Crystal record: Ac2Lu2Te5S (Cm)

This crystal was derived from AcLuSe3 (Cmcm; itself a constructed crystal) by replacing Se by S, then replacing 83.3% of the S by Te in an ordered pattern.

How was it computed?
We optimised the atoms and lattice with plane-wave HSE06 in our DFT code, keeping the symmetry. For comparison we relaxed it with r2SCAN (our DFT code).

Computing times, on virtual CPUs of a shared AMD EPYC server
Method | k-points | One run
HSE06 (our DFT code) | 7×7×3 | 97 s on 16 CPUs
r2SCAN (our DFT code) | 7×7×3 | 3.6 min on 2 CPUs
r2SCAN+D3(BJ)-ATM (our DFT code) | 7×7×3 | 1.7 min on 2 CPUs
TASK (VASP) | 7×7×3 | not given
One run is the wall time to compute the 10-atom cell from scratch, at fixed geometry with those k-points, plus any analysis of its bands, orbitals and charges, which differs between methods.

Spin-orbit coupling is left out of the properties listed below, though the crystal holds Ac and Te. The formation energy's elemental references include the S8 molecule.

Where are the atoms?
The crystal is monoclinic (Cm). Its primitive cell in fractional coordinates:
a, b, c = 7.303, 7.303, 10.972 Å; α, β, γ = 92.06°, 87.94°, 145.78°
Te 0.0787 0.9213 0.2448
Te 0.9199 0.0801 0.753
Te 0.6446 0.3554 0.5574
Te 0.3578 0.6422 0.4522
Te 0.3576 0.6424 0.0536
S 0.6276 0.3724 0.9238
Lu 0.0129 0.9871 0.9913
Lu 0.0024 0.9976 0.5012
Ac 0.7573 0.2427 0.2583
Ac 0.2413 0.7587 0.7644

What does the calculation predict?
Band gap (eV): HSE06 gives 0.72, r2SCAN gives 0.45
Formation energy (eV/atom): HSE06 gives −1.802, r2SCAN gives −1.830
Volume per atom (Å³): HSE06 gives 32.88, r2SCAN gives 33.00
Harmonic-mean electron mass (m_e): r2SCAN gives 0.454

In HSE06 the gap is indirect. PBEsol in our DFT code disagrees on the band gap, giving 0.00 eV. TASK in the program VASP disagrees on the band gap, giving 1.06 eV. The hybrid DSH+SOC in our DFT code has no result, as it needs a permittivity, and no sound one was reached.

What is known of its stability?
At 0 K, PBEsol in our DFT code finds no imaginary vibration at the zone centre. Its HSE06 energy of mixing from AcLuS3 and AcLuTe3 in the Cmcm structure is +51 meV/atom.